Relaxed structures from a DFT study of an O vacancy near the interface of SiO2 on Si3N4

They can include metastable forms and reference structures, such as a clean host or a free molecule. Learned potentials proposed many of the starting structures, and made any amorphous part.

A periodic cell (H11N81O74Si97, charge -2), relaxed in r2SCAN:
263
Lattice="11.3 0 0 0 11.3 0 0.0291 0.0511 25.4063" pbc="T T T"
O 6.29 10.091 0.089
Si 6.866 8.575 0.21
O 9.002 5.884 0.347
N 1.764 6.438 0.314
Si 3.211 9.67 0.289
O 10.51 10.554 0.3
N 10.701 7.839 0.407
Si 9.636 2.22 0.674
O 5.004 5.871 0.742
N 4.184 8.302 0.772
O 11.09 2.922 0.889
N 1.676 9.217 0.876
Si 1.158 1.989 1.031
N 3.78 11.083 1.048
Si 6.14 4.758 1.065
Si 5.517 10.867 1.247
N 8.315 3.071 1.28
Si 3.479 3.819 1.317
Si 10.004 6.593 1.414
N 6.285 0.998 1.555
O 2.558 2.519 1.631
N 5.096 3.47 1.666
N 9.269 0.83 1.795
N 6.639 7.902 1.781
Si 10.634 11.091 1.871
N 11.194 5.484 1.991
Si 1.518 6.108 1.952
Si 7.78 1.559 2.054
N 0.679 0.854 2.18
N 2.718 4.969 2.307
Si 5.038 8.343 2.336
N 7.115 5.25 2.419
Si 1.321 9.127 2.595
Si 5.513 2.109 2.675
N 5.222 9.98 2.745
Si 8.037 3.856 2.802
N 10.996 9.729 2.836
Si 3.766 10.929 2.848
N 9.158 7.094 2.897
Si 7.406 6.9 2.954
H 10.272 9.032 2.973
N 1.515 7.479 3.086
N 7.069 2.499 3.381
H 3.687 6.764 3.435
N 4.334 1.145 3.521
Si 10.982 4.61 3.47
N 2.397 10.127 3.517
N 4.417 7.429 3.649
N 0.885 3.417 3.705
N 9.477 3.85 3.747
Si 0.7 1.69 3.798
Si 2.424 4.23 3.828
H 9.732 1.915 4.11
N 10.451 1.275 4.412
N 11.184 5.992 4.635
Si 9.691 6.744 4.563
N 6.837 7.395 4.554
N 3.628 3.451 4.656
N 1.962 1.127 4.819
Si 1.427 6.827 4.767
Si 3.544 1.819 4.92
N 2.45 5.534 4.856
Si 5.245 7.188 5.146
Si 1.902 10.715 5.107
N 8.478 5.589 5.155
H 7.385 2.477 5.265
Si 9.027 4.03 5.479
N 0.321 10.45 5.674
Si 10.266 0.361 5.796
N 9.271 7.85 5.835
Si 7.796 6.895 5.92
N 8.057 2.728 5.995
N 4.932 5.674 5.963
Si 3.462 4.724 6.079
N 1.877 7.715 6.197
H 10.964 4.886 6.328
N 3.094 10.192 6.265
N 8.891 10.76 6.31
N 4.175 1.56 6.5
N 5.069 8.29 6.528
H 5.559 10.687 6.534
N 10.241 4.239 6.619
Si 3.365 8.553 6.789
Si 9.273 9.156 6.906
Si 4.294 11.229 7.02
N 10.752 0.915 7.308
N 2.249 5.204 7.442
Si 5.813 5.322 7.412
N 7.026 6.622 7.403
Si 0.36 10.692 7.38
Si 4.362 3.04 7.462
Si 7.43 2.541 7.609
N 6.074 3.603 7.658
Si 1.841 6.81 7.749
Si 6.324 8.19 7.847
N 7.689 9.222 7.766
Si 7.936 10.972 7.816
N 6.766 0.961 8.017
N 10.754 9.346 7.96
N 1.625 0.245 8.163
Si 10.294 3.81 8.239
N 0.627 3.181 8.315
N 3.166 7.749 8.331
Si 0.534 1.528 8.442
N 8.934 2.774 8.531
Si 2.03 4.059 8.684
N 4.924 5.608 8.839
N 4.201 11.073 8.758
N 3.364 3.026 8.909
N 0.603 7.028 8.969
N 8.895 11.239 9.222
Si 0.247 8.672 9.307
Si 5.632 0.583 9.423
Si 4.292 7.058 9.442
N 5.604 8.203 9.462
Si 2.589 11.07 9.48
Si 9.407 1.539 9.626
H 5.199 4.949 9.556
N 10.239 4.913 9.552
N 1.695 9.618 9.895
N 11.079 1.322 10.004
H 9.349 4.965 10.024
N 1.7 4.848 10.202
Si 0.26 5.788 10.181
N 6.525 10.665 10.274
N 5.232 1.776 10.45
Si 3.684 2.301 10.485
N 2.37 1.067 10.712
Si 8.07 11.243 10.713
Si 5.884 9.205 10.828
N 10.882 8.756 10.896
N 8.483 1.643 11.046
N 3.833 6.543 11.044
H 8.78 7.105 11.009
Si 0.68 0.957 11.392
Si 2.892 5.062 11.39
Si 1.146 9.291 11.476
Si 9.957 7.593 11.742
N 3.578 3.529 11.763
N 11.147 6.307 11.821
N 4.47 9.236 11.913
O 7.036 8.793 11.956
Si 3.742 7.707 12.304
N 0.898 10.74 12.306
N 8.729 10.822 12.29
N 2.013 8.087 12.424
Si 9.131 1.248 12.553
N 10.86 1.744 12.669
O 2.183 5.476 12.818
Si 1.115 6.684 12.925
O 5.538 4.762 12.963
Si 7.437 10 13.01
N 6.089 11.123 13.071
Si 4.462 3.536 13.249
N 9.591 8.181 13.316
Si 4.599 10.309 13.305
H 10.127 9.025 13.5
O 3.231 11.159 13.551
O 8.06 1.697 13.735
O 5.392 2.314 13.731
N 4.625 7.106 13.757
Si 1.662 10.784 13.813
Si 5.955 5.994 13.913
O 7.42 6.762 13.904
Si 6.513 1.208 13.987
Si 0.266 2.036 14.207
O 3.399 3.677 14.54
O 0.775 6.921 14.512
Si 8.384 7.96 14.504
O 0.89 0.591 14.67
O 1.455 9.471 14.714
N 7.561 9.466 14.658
N 4.829 9.598 14.904
Si 4.479 7.974 15.239
O 10.352 2.342 15.253
Si 2.055 3.163 15.316
O 6.125 5.202 15.337
Si 1.482 8.047 15.449
O 6.408 0.563 15.505
Si 6.281 10.223 15.62
O 3.008 7.677 15.828
O 9.081 7.756 15.956
O 2.413 1.845 16.284
O 1.348 4.281 16.352
O 5.561 7.44 16.361
Si 6.255 6.008 16.722
Si 10.238 2.006 16.822
O 10.392 5.731 16.829
O 0.771 8.21 16.89
O 8.738 1.524 17.117
Si 9.237 6.783 17.227
O 6.169 9.958 17.237
O 0.056 0.947 17.29
Si 1.665 0.865 17.379
Si 0.127 4.627 17.393
O 7.744 6.138 17.362
O 1.946 10.543 17.489
O 10.515 3.331 17.688
O 5.411 5.14 17.758
Si 1.193 9.223 18.094
O 4.659 2.771 18.343
Si 7.957 1.779 18.501
O 7.255 3.244 18.525
O 9.643 7.49 18.648
Si 5.827 10.759 18.601
O 4.364 0.139 18.737
O 6.813 0.704 18.71
Si 5.774 3.893 18.7
O 11.077 9.689 18.74
O 2.235 1.526 18.756
O 0.611 5.118 18.849
Si 3.81 1.62 19.108
O 2.076 8.37 19.186
Si 9.958 8.824 19.531
O 9.031 1.486 19.67
O 8.544 9.569 19.747
O 6.019 9.831 19.926
O 5.73 4.57 20.163
O 3.829 6.529 20.185
Si 0.739 4.947 20.453
Si 2.498 7.437 20.463
O 3.937 2.09 20.65
O 1.847 3.786 20.67
Si 7.36 9.825 20.841
O 1.309 6.408 20.918
O 10.577 8.709 21.039
Si 4.834 5.577 21.059
Si 8.963 0.972 21.204
O 10.654 4.51 21.238
Si 3.128 3.217 21.48
O 7.662 11.308 21.478
O 10.236 11.338 21.557
O 2.876 8.417 21.706
O 3.981 4.517 21.948
O 5.803 6.502 21.936
O 8.956 2.387 21.998
O 7.273 8.68 21.983
Si 10.828 9.934 22.109
O 1.112 10.229 22.322
Si 10.046 3.523 22.425
O 2.648 2.425 22.776
Si 6.816 7.365 22.849
O 11.285 2.639 22.944
Si 2.17 9.169 22.945
O 8.101 6.451 23.244
O 10.12 9.455 23.471
Si 1.397 2.899 23.655
O 9.35 4.31 23.66
O 1.433 4.58 23.707
O 1.243 8.124 23.77
O 3.654 6.503 23.968
O 3.205 9.785 24.036
Si 8.343 5.336 24.42
N 6.103 7.738 24.352
Si 2.512 5.47 24.561
H 9.527 1.799 24.703
O 1.494 1.832 24.869
O 6.935 4.728 24.989
Si 4.696 7.113 25.094
Si 9.954 9.241 25.067
O 3.326 4.207 25.164
O 8.43 8.853 25.287
Si 1.056 7.961 25.371

A periodic cell (H11N81O74Si97, charge +2), relaxed in r2SCAN:
263
Lattice="11.3 0 0 0 11.3 0 0.0291 0.0511 25.4063" pbc="T T T"
O 6.293 10.152 0.128
Si 6.87 8.636 0.23
N 1.784 6.468 0.308
Si 3.211 9.76 0.319
O 10.525 10.597 0.303
O 8.989 5.932 0.369
N 10.714 7.88 0.401
Si 9.643 2.247 0.661
O 11.12 2.915 0.847
O 4.992 5.936 0.783
N 4.189 8.382 0.796
N 1.68 9.271 0.885
Si 1.193 1.999 1.02
Si 6.129 4.816 1.082
N 3.781 11.166 1.107
N 8.328 3.107 1.279
Si 3.492 3.837 1.323
Si 5.518 10.924 1.285
Si 10.015 6.634 1.404
N 6.281 1.049 1.618
O 2.573 2.544 1.667
N 5.1 3.524 1.727
N 9.281 0.873 1.814
N 6.635 7.97 1.815
Si 1.532 6.132 1.944
Si 10.638 11.129 1.871
N 11.208 5.509 1.982
Si 7.794 1.605 2.068
N 0.698 0.885 2.199
N 2.727 4.974 2.332
N 7.123 5.293 2.425
Si 5.038 8.42 2.364
Si 1.314 9.192 2.581
Si 5.536 2.167 2.729
Si 8.055 3.902 2.79
N 5.219 10.056 2.8
Si 7.407 6.935 2.944
N 9.164 7.118 2.901
N 10.992 9.777 2.853
Si 3.773 11.023 2.899
H 10.275 9.066 2.957
N 1.486 7.538 3.069
N 7.097 2.558 3.408
Si 10.995 4.614 3.44
H 3.645 6.872 3.456
N 2.398 10.178 3.522
N 4.327 1.269 3.65
N 0.896 3.426 3.73
N 9.51 3.842 3.727
N 4.416 7.482 3.681
Si 0.729 1.695 3.816
Si 2.399 4.245 3.848
H 9.736 1.829 4.07
N 10.488 1.276 4.45
Si 9.674 6.714 4.534
N 11.178 5.99 4.636
N 6.842 7.372 4.584
N 2.431 5.664 4.747
Si 1.357 6.913 4.72
N 1.97 1.138 4.912
N 3.448 3.521 4.998
Si 3.537 1.86 5.117
N 8.463 5.54 5.123
Si 1.907 10.711 5.102
H 7.426 2.453 5.204
Si 5.256 7.2 5.151
Si 9.053 4.001 5.446
N 0.342 10.397 5.685
Si 10.302 0.301 5.781
Si 7.803 6.828 5.923
N 9.284 7.767 5.857
N 8.076 2.698 5.963
Si 3.325 4.976 5.969
N 4.884 5.657 6.031
N 1.866 7.686 6.225
H 10.902 4.947 6.346
N 3.082 10.138 6.257
N 8.941 10.672 6.288
H 5.57 10.683 6.412
N 10.215 4.26 6.64
N 5.078 8.264 6.561
N 4.17 1.536 6.721
Si 3.368 8.512 6.802
Si 9.311 9.067 6.902
Si 4.298 11.127 6.972
N 10.756 0.843 7.327
N 2.306 5.15 7.405
Si 5.81 5.257 7.436
N 7.025 6.537 7.406
Si 0.376 10.624 7.386
Si 7.483 2.479 7.551
N 6.077 3.527 7.677
Si 1.845 6.779 7.75
Si 6.346 8.116 7.849
N 7.713 9.15 7.768
Si 8.001 10.883 7.754
N 6.819 0.858 7.944
N 10.783 9.274 7.975
Si 4.689 2.54 8.127
N 1.644 0.188 8.182
Si 10.281 3.784 8.239
N 0.615 3.145 8.305
N 3.178 7.683 8.345
Si 0.551 1.484 8.416
N 8.945 2.712 8.512
Si 1.986 4.05 8.67
N 4.246 10.827 8.71
N 4.918 5.52 8.86
N 3.296 3.084 8.966
N 0.616 6.939 8.982
N 8.912 11.161 9.2
Si 5.689 0.357 9.254
Si 0.261 8.592 9.32
Si 4.305 6.986 9.448
Si 2.635 10.934 9.438
N 5.638 8.108 9.472
Si 9.41 1.469 9.594
N 10.251 4.828 9.605
H 5.305 4.965 9.616
N 5.122 1.836 9.767
N 1.717 9.541 9.917
N 11.101 1.278 10.011
H 9.34 4.972 10.015
N 1.717 4.791 10.225
Si 0.268 5.717 10.225
N 6.496 10.623 10.312
Si 3.595 2.264 10.48
N 2.444 0.948 10.704
Si 8.077 11.153 10.673
Si 5.914 9.101 10.827
N 10.92 8.686 10.92
N 8.415 1.577 10.986
H 8.826 7.023 11.034
N 3.859 6.452 11.059
Si 0.723 0.819 11.335
Si 2.925 4.979 11.421
Si 1.181 9.206 11.5
Si 9.993 7.523 11.771
N 3.608 3.396 11.863
N 11.194 6.247 11.866
O 7.09 8.721 11.93
N 4.515 9.144 11.899
N 8.743 10.755 12.248
Si 3.788 7.621 12.313
N 0.935 10.682 12.336
Si 9.024 1.17 12.486
N 2.068 8.032 12.462
N 10.74 1.606 12.644
O 2.224 5.385 12.863
O 5.535 4.661 13.009
Si 1.167 6.623 12.965
Si 7.497 9.896 13.013
N 6.159 11.046 13.054
N 9.62 8.144 13.324
Si 4.679 10.219 13.271
Si 4.497 3.455 13.403
H 10.185 8.96 13.534
O 3.348 11.131 13.47
O 5.41 2.185 13.738
N 4.671 7.016 13.748
O 8.084 1.627 13.754
O 7.472 6.702 13.824
Si 1.805 10.79 13.782
Si 6.023 5.926 13.897
Si 6.545 1.097 14.023
Si 11.268 1.712 14.175
O 1.234 0.853 14.526
O 0.828 6.947 14.534
Si 8.428 7.863 14.51
N 7.606 9.378 14.672
N 4.869 9.529 14.849
O 1.496 9.574 14.788
O 3.645 3.585 14.938
Si 4.54 7.912 15.208
O 10.627 2.537 15.347
O 6.282 5.125 15.304
O 6.459 0.46 15.528
Si 1.541 8.084 15.463
Si 6.297 10.114 15.628
O 3.066 7.681 15.814
O 9.118 7.567 15.943
O 5.711 7.408 16.25
Si 2.974 3.278 16.395
O 2.441 1.745 16.511
Si 6.369 5.978 16.664
O 1.829 4.368 16.82
Si 10.391 2.153 16.95
O 10.538 5.614 16.902
O 0.807 8.171 16.892
O 8.815 2.011 17.122
O 11.302 0.844 17.215
O 6.02 9.841 17.215
Si 9.322 6.656 17.26
O 7.82 5.974 17.39
Si 1.588 0.74 17.533
Si 0.393 4.726 17.628
O 5.298 5.222 17.586
O 1.929 10.463 17.584
O 4.073 3.072 17.947
O 11.013 3.285 17.872
Si 1.127 9.143 18.158
O 7.128 0.454 18.385
Si 7.882 1.838 18.441
O 6.746 3.016 18.423
Si 5.873 10.786 18.52
O 4.545 0.454 18.553
Si 5.485 3.994 18.573
O 9.65 7.425 18.657
O 10.985 9.647 18.693
O 2.104 1.388 18.94
Si 3.678 1.71 19.024
O 0.618 5.39 19.054
O 1.973 8.335 19.277
Si 9.892 8.788 19.544
O 8.893 1.714 19.681
O 8.452 9.485 19.73
O 5.942 9.964 19.912
O 5.532 4.656 20.014
O 3.781 6.615 20.264
O 4.039 2.368 20.431
Si 0.752 5.075 20.649
Si 2.468 7.518 20.607
O 1.88 3.903 20.665
Si 7.301 9.866 20.827
O 10.547 8.745 21.035
Si 4.807 5.659 21.085
Si 8.923 1.05 21.184
O 1.332 6.495 21.19
O 7.625 0.071 21.397
O 10.189 0.072 21.442
O 10.672 4.56 21.352
Si 3.16 3.317 21.459
O 2.902 8.576 21.749
O 5.865 6.511 21.909
O 4.032 4.563 21.999
O 7.201 8.749 21.991
O 8.974 2.414 22.05
Si 10.788 9.997 22.088
O 1.066 10.315 22.321
Si 10.06 3.54 22.514
O 2.667 2.395 22.659
Si 6.819 7.413 22.869
O 11.311 2.648 22.996
Si 2.154 9.306 22.983
O 8.107 6.5 23.264
O 10.082 9.538 23.459
Si 1.464 2.889 23.63
O 9.345 4.331 23.727
O 1.524 4.575 23.662
O 1.258 8.218 23.785
O 3.68 6.551 23.977
O 3.184 9.927 24.073
Si 8.331 5.381 24.444
N 6.106 7.789 24.373
Si 2.55 5.497 24.554
H 9.504 1.802 24.703
O 1.609 1.859 24.867
O 6.915 4.782 25.009
Si 4.698 7.176 25.123
Si 9.956 9.29 25.06
O 3.362 4.238 25.177
O 8.438 8.902 25.319
Si 1.074 8.007 25.376

A periodic cell (H11N81O74Si97, charge +2), relaxed in r2SCAN:
263
Lattice="11.3 0 0 0 11.3 0 0.0291 0.0511 25.4063" pbc="T T T"
O 6.276 10.142 0.114
Si 6.846 8.624 0.227
O 9.001 5.872 0.348
N 1.767 6.463 0.344
Si 3.19 9.705 0.27
O 10.476 10.591 0.325
N 10.682 7.871 0.439
Si 9.619 2.256 0.684
O 4.97 5.917 0.783
N 4.163 8.357 0.806
O 11.072 2.953 0.93
N 1.647 9.264 0.852
N 3.746 11.137 1.046
Si 1.141 2.022 1.066
Si 6.106 4.801 1.074
N 8.285 3.102 1.277
Si 3.459 3.838 1.339
Si 5.482 10.921 1.251
Si 9.985 6.611 1.401
N 6.242 1.046 1.602
O 2.535 2.55 1.699
N 5.07 3.52 1.726
N 9.246 0.877 1.829
N 6.607 7.974 1.82
Si 10.6 11.132 1.884
N 11.19 5.517 2.003
Si 1.513 6.139 1.969
Si 7.753 1.598 2.06
N 0.657 0.89 2.224
N 2.709 4.98 2.356
N 7.093 5.292 2.422
Si 5.009 8.429 2.36
Si 1.285 9.201 2.558
Si 5.502 2.164 2.716
Si 8.019 3.899 2.785
N 5.178 10.072 2.777
Si 7.374 6.936 2.942
N 9.129 7.118 2.892
H 10.255 9.05 2.914
N 10.964 9.777 2.858
Si 3.73 11.032 2.856
N 1.466 7.557 3.073
N 7.061 2.55 3.403
Si 10.962 4.631 3.451
H 3.609 6.902 3.468
N 2.362 10.196 3.502
N 4.281 1.28 3.628
N 9.472 3.863 3.726
N 4.384 7.508 3.689
Si 0.69 1.715 3.826
N 0.86 3.446 3.757
Si 2.364 4.264 3.868
H 9.693 1.848 4.055
N 10.444 1.3 4.443
Si 9.643 6.746 4.528
N 11.145 6.024 4.643
N 6.813 7.401 4.583
Si 1.323 6.948 4.723
N 2.39 5.692 4.755
N 1.936 1.159 4.913
N 3.407 3.547 5.027
Si 3.505 1.88 5.1
N 8.429 5.576 5.117
Si 1.88 10.732 5.083
H 7.396 2.479 5.175
Si 5.229 7.232 5.151
Si 9.013 4.036 5.434
N 0.317 10.42 5.684
Si 10.27 0.322 5.763
N 8.035 2.733 5.944
Si 7.776 6.863 5.921
N 9.26 7.801 5.863
Si 3.286 5.023 5.978
N 4.847 5.698 6.033
N 1.84 7.741 6.222
N 3.064 10.182 6.244
H 10.857 5.005 6.305
N 8.915 10.701 6.286
H 5.55 10.688 6.476
N 10.18 4.314 6.618
N 5.054 8.295 6.566
N 4.163 1.558 6.695
Si 3.346 8.564 6.791
Si 9.292 9.104 6.909
Si 4.268 11.161 6.984
N 10.73 0.893 7.293
N 2.266 5.25 7.413
Si 5.773 5.31 7.438
N 7.001 6.576 7.408
Si 0.355 10.678 7.379
Si 7.447 2.534 7.528
N 6.042 3.582 7.662
Si 7.976 10.929 7.749
Si 1.806 6.876 7.767
Si 6.332 8.16 7.844
N 7.7 9.192 7.779
N 6.795 0.909 7.938
N 10.769 9.342 8.007
Si 4.661 2.583 8.077
N 1.619 0.25 8.174
Si 10.251 3.858 8.215
N 0.582 3.217 8.269
Si 0.523 1.555 8.361
N 3.137 7.792 8.362
N 8.912 2.789 8.475
Si 1.947 4.122 8.64
N 4.202 10.891 8.734
N 3.25 3.13 8.881
N 4.874 5.593 8.859
N 0.601 7.059 9.035
N 8.896 11.225 9.184
Si 5.665 0.414 9.252
Si 4.282 7.077 9.441
Si 0.235 8.707 9.386
Si 9.373 1.546 9.543
N 5.64 8.169 9.47
Si 2.594 11.04 9.459
N 10.232 4.908 9.582
H 5.264 5.049 9.621
N 5.083 1.901 9.729
N 11.063 1.375 9.944
H 9.306 5.13 9.924
N 1.653 9.707 10.034
N 1.682 4.856 10.2
Si 0.243 5.797 10.221
N 6.493 10.693 10.308
Si 3.56 2.36 10.404
N 2.387 1.071 10.712
Si 8.075 11.239 10.667
Si 5.967 9.151 10.823
N 8.373 1.676 10.929
N 3.825 6.554 11.048
H 8.822 7.083 11.031
N 10.874 8.81 10.994
Si 0.659 1.045 11.304
Si 2.898 5.088 11.371
Si 1.106 9.343 11.603
N 3.638 3.525 11.717
Si 9.965 7.592 11.795
N 11.19 6.343 11.863
O 7.185 8.805 11.902
N 4.595 9.168 11.918
N 8.801 10.89 12.237
Si 3.792 7.697 12.327
Si 9.017 1.342 12.429
N 2.067 8.161 12.472
N 0.86 10.871 12.545
N 10.744 1.727 12.561
O 2.218 5.492 12.826
O 5.579 4.754 12.953
Si 1.169 6.731 12.952
Si 7.611 9.965 13.014
N 6.258 11.088 13.038
Si 4.549 3.512 13.187
N 9.572 8.194 13.347
Si 4.822 10.231 13.269
O 3.542 11.232 13.34
O 5.412 2.232 13.577
H 10.229 8.908 13.643
O 8.056 1.807 13.673
N 4.647 7.079 13.778
Si 2.07 10.945 13.826
Si 11.258 0.844 13.858
Si 5.985 5.978 13.941
O 7.433 6.763 13.939
Si 6.568 1.188 13.962
O 1.469 1.074 14.405
O 0.835 7.106 14.51
O 3.504 3.571 14.555
Si 8.41 7.933 14.573
N 7.646 9.472 14.683
O 1.7 9.728 14.801
N 4.926 9.588 14.879
O 10.292 0.752 15.124
O 6.132 5.15 15.339
Si 4.561 7.97 15.259
O 6.455 0.582 15.478
Si 1.586 8.212 15.453
Si 6.359 10.234 15.64
Si 2.592 3.181 15.777
O 3.076 7.754 15.847
O 9.165 7.704 15.979
O 10.659 3.17 16.348
O 5.654 7.406 16.346
O 1.614 4.288 16.361
Si 10.289 1.608 16.545
O 2.613 1.77 16.491
Si 6.328 5.959 16.732
O 10.512 5.678 16.844
O 0.783 8.354 16.826
O 8.82 1.502 17.129
Si 0.103 4.381 17.143
O 6.199 9.966 17.232
O 7.838 6.051 17.32
Si 9.328 6.72 17.25
O 0.185 1.034 17.454
Si 1.763 0.839 17.646
O 2.013 10.544 17.626
O 5.473 5.112 17.769
Si 1.208 9.21 18.149
O 4.693 2.79 18.405
Si 8.037 1.768 18.524
O 7.316 3.226 18.526
Si 5.891 10.75 18.627
O 6.899 0.68 18.687
O 0.327 4.28 18.724
O 9.735 7.414 18.661
O 4.441 0.16 18.771
Si 5.847 3.894 18.761
O 11.09 9.655 18.783
O 2.333 1.535 18.964
O 2.114 8.296 19.126
Si 3.935 1.622 19.252
Si 9.988 8.753 19.578
O 9.113 1.496 19.682
O 8.558 9.466 19.747
O 6.055 9.796 19.92
O 3.807 6.42 20.148
O 5.797 4.583 20.208
Si 0.67 4.654 20.303
O 1.182 6.204 20.428
Si 2.431 7.27 20.366
O 1.915 3.692 20.659
O 4.093 2.095 20.774
Si 7.391 9.778 20.851
Si 4.846 5.571 21.087
O 10.603 8.644 21.078
Si 9.005 0.932 21.211
O 10.636 4.36 21.203
O 7.698 11.275 21.433
Si 3.181 3.199 21.549
O 10.279 11.291 21.523
O 2.703 8.173 21.688
O 5.76 6.554 21.949
O 8.951 2.312 22.048
O 4.005 4.519 21.992
O 7.281 8.679 22.02
Si 10.854 9.901 22.123
O 1.145 10.17 22.302
Si 10.024 3.465 22.458
O 2.651 2.418 22.824
Si 6.794 7.376 22.882
Si 2.147 9.059 22.925
O 11.28 2.626 23.006
O 8.067 6.446 23.261
O 10.125 9.48 23.492
Si 1.397 2.912 23.691
O 9.312 4.295 23.654
O 1.436 4.598 23.717
O 1.183 8.077 23.781
O 3.643 6.532 23.997
O 3.197 9.691 24.008
Si 8.318 5.329 24.424
N 6.086 7.77 24.385
Si 2.505 5.492 24.577
H 9.525 1.811 24.723
O 1.502 1.862 24.919
O 6.898 4.753 25.008
Si 4.674 7.157 25.125
Si 9.935 9.274 25.083
O 3.311 4.227 25.194
O 8.414 8.878 25.312
Si 1.032 7.974 25.383
